Relaxed structures: Fm-3m TbAs(100) on P21/c HfO2(111)

6 cells of TbAs(100) on 2 of HfO2(111), with [011] along [10-1]; the film is strained by −0.1% and −4.3% in the plane and +0.8% along its normal. The learned potential PET-MAD placed the film on the substrate, for up to three pairs of terminations. DFT then relaxed up to 6 Å on each side of the interface, with the rest of the substrate held and the rest of the film rigid, and the same atoms of each slab alone.

The strained slab of Fm-3m TbAs(100) alone (24 As and 24 Tb atoms), relaxed in r2SCAN+rVV10:
48
Lattice="4.1785 6.7073 0 -10.3369 6.7073 0 0 0 22.4" pbc="T T F"
As 0.408 0.992 6.768
As -3.037 3.228 6.768
As 2.498 4.345 6.768
As -6.483 5.463 6.768
As -0.948 6.581 6.768
As -4.394 8.817 6.768
Tb -0.271 3.786 6.926
Tb -3.716 6.022 6.926
Tb 1.819 7.139 6.926
Tb -7.162 8.257 6.926
Tb -1.627 9.375 6.926
Tb -5.073 11.611 6.926
Tb 0.41 0.989 9.724
Tb -3.036 3.225 9.724
Tb 2.499 4.343 9.724
Tb -6.482 5.461 9.724
Tb -0.947 6.579 9.724
Tb -4.392 8.815 9.724
As -0.27 3.786 9.766
As -3.715 6.022 9.766
As 1.819 7.14 9.766
As -7.161 8.258 9.766
As -1.626 9.375 9.766
As -5.072 11.611 9.766
As 0.411 0.988 12.641
As -3.035 3.224 12.641
As 2.5 4.342 12.641
As -6.48 5.46 12.641
As -0.946 6.578 12.641
As -4.391 8.813 12.641
Tb -0.266 3.781 12.672
Tb -3.712 6.017 12.672
Tb 1.823 7.135 12.672
Tb -7.158 8.252 12.672
Tb -1.623 9.37 12.672
Tb -5.068 11.606 12.672
Tb 0.41 0.988 15.477
Tb -3.036 3.224 15.477
Tb 2.499 4.342 15.477
Tb -6.481 5.46 15.477
Tb -0.947 6.577 15.477
Tb -4.392 8.813 15.477
As -0.267 3.783 15.632
As -3.713 6.019 15.632
As 1.822 7.137 15.632
As -7.159 8.255 15.632
As -1.624 9.373 15.632
As -5.069 11.608 15.632
